Relaxed structures: MgMnMo2O8

Biaxial strain was applied to MgMnMo2O8 in the (010) plane. Positive strain is tensile. Indices refer to the conventional cell of the ordered crystal (P2). The atoms and the rest of the lattice relaxed, so that the only stress is the imposed one.

MgMnMo2O8 (P2), spin-polarized, relaxed in HSE06 (VASP):
{"group": "P2", "cell": {"a": 4.75, "b": 5.739, "c": 4.912, "beta": 90.38}, "sites": [["Mg", "1b", 0, 0.8176, 0.5], ["Mn", "1a", 0, 0.1847, 0], ["Mo", "1c", 0.5, 0.6876, 0], ["Mo", "1d", 0.5, 0.3143, 0.5], ["O", "2e", 0.2479, 0.8718, 0.8463], ["O", "2e", 0.248, 0.1229, 0.3573], ["O", "2e", 0.2843, 0.6065, 0.3053], ["O", "2e", 0.2907, 0.3966, 0.8063]]}

MgMnMo2O8 (P2), spin-polarized, relaxed in PBEsol (VASP):
{"group": "P2", "cell": {"a": 4.678, "b": 5.667, "c": 4.908, "beta": 90.4}, "sites": [["Mg", "1b", 0, 0.8256, 0.5], ["Mn", "1a", 0, 0.1741, 0], ["Mo", "1c", 0.5, 0.6849, 0], ["Mo", "1d", 0.5, 0.3176, 0.5], ["O", "2e", 0.2399, 0.1224, 0.3478], ["O", "2e", 0.2413, 0.8789, 0.8485], ["O", "2e", 0.2796, 0.3913, 0.8142], ["O", "2e", 0.285, 0.6063, 0.312]]}

MgMnMo2O8 (P2), spin-polarized, relaxed in r2SCAN (VASP):
{"group": "P2", "cell": {"a": 4.713, "b": 5.709, "c": 4.922, "beta": 90.25}, "sites": [["Mg", "1b", 0, 0.8233, 0.5], ["Mn", "1a", 0, 0.1774, 0], ["Mo", "1c", 0.5, 0.6881, 0], ["Mo", "1d", 0.5, 0.3145, 0.5], ["O", "2e", 0.2435, 0.1206, 0.3518], ["O", "2e", 0.2437, 0.8768, 0.8456], ["O", "2e", 0.283, 0.6073, 0.3086], ["O", "2e", 0.2842, 0.3938, 0.8102]]}

MgMnMo2O8 (P2), -0.5% biaxial strain in the (010) plane, spin-polarized, relaxed in HSE06 (VASP):
{"group": "P2", "cell": {"a": 4.727, "b": 5.769, "c": 4.886, "beta": 90.41}, "sites": [["Mg", "1b", 0, 0.8177, 0.5], ["Mn", "1a", 0, 0.1845, 0], ["Mo", "1c", 0.5, 0.6875, 0], ["Mo", "1d", 0.5, 0.3145, 0.5], ["O", "2e", 0.2477, 0.8715, 0.8455], ["O", "2e", 0.2479, 0.1231, 0.3565], ["O", "2e", 0.2834, 0.6059, 0.3058], ["O", "2e", 0.2897, 0.3973, 0.8067]]}

MgMnMo2O8 (P2), -0.5% biaxial strain in the (010) plane, spin-polarized, relaxed in PBEsol (VASP):
{"group": "P2", "cell": {"a": 4.655, "b": 5.694, "c": 4.884, "beta": 90.4}, "sites": [["Mg", "1b", 0, 0.826, 0.5], ["Mn", "1a", 0, 0.1736, 0], ["Mo", "1c", 0.5, 0.6848, 0], ["Mo", "1d", 0.5, 0.3178, 0.5], ["O", "2e", 0.2399, 0.1223, 0.3471], ["O", "2e", 0.2413, 0.8789, 0.8479], ["O", "2e", 0.2785, 0.3919, 0.8147], ["O", "2e", 0.2838, 0.6057, 0.3125]]}

MgMnMo2O8 (P2), -0.5% biaxial strain in the (010) plane, spin-polarized, relaxed in r2SCAN (VASP):
{"group": "P2", "cell": {"a": 4.69, "b": 5.738, "c": 4.896, "beta": 90.25}, "sites": [["Mg", "1b", 0, 0.8237, 0.5], ["Mn", "1a", 0, 0.1769, 0], ["Mo", "1c", 0.5, 0.6879, 0], ["Mo", "1d", 0.5, 0.3148, 0.5], ["O", "2e", 0.2435, 0.1207, 0.3512], ["O", "2e", 0.2436, 0.8767, 0.8451], ["O", "2e", 0.282, 0.6067, 0.3092], ["O", "2e", 0.283, 0.3944, 0.8108]]}

MgMnMo2O8 (P2), +0.5% biaxial strain in the (010) plane, spin-polarized, relaxed in HSE06 (VASP):
{"group": "P2", "cell": {"a": 4.775, "b": 5.714, "c": 4.935, "beta": 90.41}, "sites": [["Mg", "1b", 0, 0.817, 0.5], ["Mn", "1a", 0, 0.186, 0], ["Mo", "1c", 0.5, 0.6877, 0], ["Mo", "1d", 0.5, 0.314, 0.5], ["O", "2e", 0.2481, 0.1229, 0.3578], ["O", "2e", 0.2482, 0.8718, 0.8469], ["O", "2e", 0.2852, 0.6069, 0.3047], ["O", "2e", 0.2917, 0.396, 0.8057]]}

MgMnMo2O8 (P2), +0.5% biaxial strain in the (010) plane, spin-polarized, relaxed in PBEsol (VASP):
{"group": "P2", "cell": {"a": 4.701, "b": 5.641, "c": 4.933, "beta": 90.4}, "sites": [["Mg", "1b", 0, 0.825, 0.5], ["Mn", "1a", 0, 0.1746, 0], ["Mo", "1c", 0.5, 0.6851, 0], ["Mo", "1d", 0.5, 0.3173, 0.5], ["O", "2e", 0.24, 0.1224, 0.3485], ["O", "2e", 0.2412, 0.8788, 0.849], ["O", "2e", 0.2808, 0.3908, 0.8136], ["O", "2e", 0.2861, 0.607, 0.3114]]}

MgMnMo2O8 (P2), +0.5% biaxial strain in the (010) plane, spin-polarized, relaxed in r2SCAN (VASP):
{"group": "P2", "cell": {"a": 4.737, "b": 5.684, "c": 4.946, "beta": 90.25}, "sites": [["Mg", "1b", 0, 0.8227, 0.5], ["Mn", "1a", 0, 0.1788, 0], ["Mo", "1c", 0.5, 0.6883, 0], ["Mo", "1d", 0.5, 0.3141, 0.5], ["O", "2e", 0.2436, 0.1205, 0.3524], ["O", "2e", 0.2439, 0.8767, 0.8461], ["O", "2e", 0.2839, 0.6076, 0.308], ["O", "2e", 0.2853, 0.3932, 0.8096]]}

MgMnMo2O8 (P2), +1% biaxial strain in the (010) plane, spin-polarized, relaxed in HSE06 (VASP):
{"group": "P2", "cell": {"a": 4.798, "b": 5.687, "c": 4.96, "beta": 90.41}, "sites": [["Mg", "1b", 0, 0.8167, 0.5], ["Mn", "1a", 0, 0.1869, 0], ["Mo", "1c", 0.5, 0.6877, 0], ["Mo", "1d", 0.5, 0.3139, 0.5], ["O", "2e", 0.2482, 0.1228, 0.3585], ["O", "2e", 0.2484, 0.8719, 0.8476], ["O", "2e", 0.2861, 0.6074, 0.3042], ["O", "2e", 0.2927, 0.3953, 0.8052]]}

MgMnMo2O8 (P2), +1% biaxial strain in the (010) plane, spin-polarized, relaxed in PBEsol (VASP):
{"group": "P2", "cell": {"a": 4.725, "b": 5.615, "c": 4.957, "beta": 90.4}, "sites": [["Mg", "1b", 0, 0.8246, 0.5], ["Mn", "1a", 0, 0.175, 0], ["Mo", "1c", 0.5, 0.6852, 0], ["Mo", "1d", 0.5, 0.3171, 0.5], ["O", "2e", 0.2402, 0.1224, 0.3494], ["O", "2e", 0.2412, 0.8788, 0.8496], ["O", "2e", 0.282, 0.3902, 0.8131], ["O", "2e", 0.2872, 0.6076, 0.3109]]}

MgMnMo2O8 (P2), +1% biaxial strain in the (010) plane, spin-polarized, relaxed in r2SCAN (VASP):
{"group": "P2", "cell": {"a": 4.761, "b": 5.658, "c": 4.97, "beta": 90.25}, "sites": [["Mg", "1b", 0, 0.8223, 0.5], ["Mn", "1a", 0, 0.1795, 0], ["Mo", "1c", 0.5, 0.6883, 0], ["Mo", "1d", 0.5, 0.3138, 0.5], ["O", "2e", 0.2437, 0.1205, 0.3531], ["O", "2e", 0.244, 0.8768, 0.8468], ["O", "2e", 0.2849, 0.6081, 0.3074], ["O", "2e", 0.2864, 0.3926, 0.809]]}

MgMnMo2O8 (P2), +1% biaxial strain in the (010) plane, other dimensions held, spin-polarized, relaxed in HSE06 (VASP):
{"group": "P2", "cell": {"a": 4.798, "b": 5.741, "c": 4.96, "beta": 90.41}, "sites": [["Mg", "1b", 0, 0.8162, 0.5], ["Mn", "1a", 0, 0.1869, 0], ["Mo", "1c", 0.5, 0.6872, 0], ["Mo", "1d", 0.5, 0.3144, 0.5], ["O", "2e", 0.2487, 0.1245, 0.3583], ["O", "2e", 0.2489, 0.8703, 0.8476], ["O", "2e", 0.2863, 0.6073, 0.304], ["O", "2e", 0.2928, 0.3955, 0.8051]]}

MgMnMo2O8 (P2), +1% biaxial strain in the (010) plane, other dimensions held, spin-polarized, relaxed in PBEsol (VASP):
{"group": "P2", "cell": {"a": 4.725, "b": 5.667, "c": 4.957, "beta": 90.4}, "sites": [["Mg", "1b", 0, 0.8248, 0.5], ["Mn", "1a", 0, 0.1756, 0], ["Mo", "1c", 0.5, 0.6847, 0], ["Mo", "1d", 0.5, 0.3175, 0.5], ["O", "2e", 0.2407, 0.1237, 0.3496], ["O", "2e", 0.2418, 0.8772, 0.8499], ["O", "2e", 0.2825, 0.3904, 0.8129], ["O", "2e", 0.2874, 0.6074, 0.3108]]}

MgMnMo2O8 (P2), +1% biaxial strain in the (010) plane, other dimensions held, spin-polarized, relaxed in r2SCAN (VASP):
{"group": "P2", "cell": {"a": 4.761, "b": 5.71, "c": 4.97, "beta": 90.25}, "sites": [["Mg", "1b", 0, 0.8223, 0.5], ["Mn", "1a", 0, 0.1796, 0], ["Mo", "1c", 0.5, 0.6879, 0], ["Mo", "1d", 0.5, 0.3142, 0.5], ["O", "2e", 0.2442, 0.1219, 0.3533], ["O", "2e", 0.2445, 0.8753, 0.8469], ["O", "2e", 0.2851, 0.6081, 0.3073], ["O", "2e", 0.2867, 0.3928, 0.8089]]}
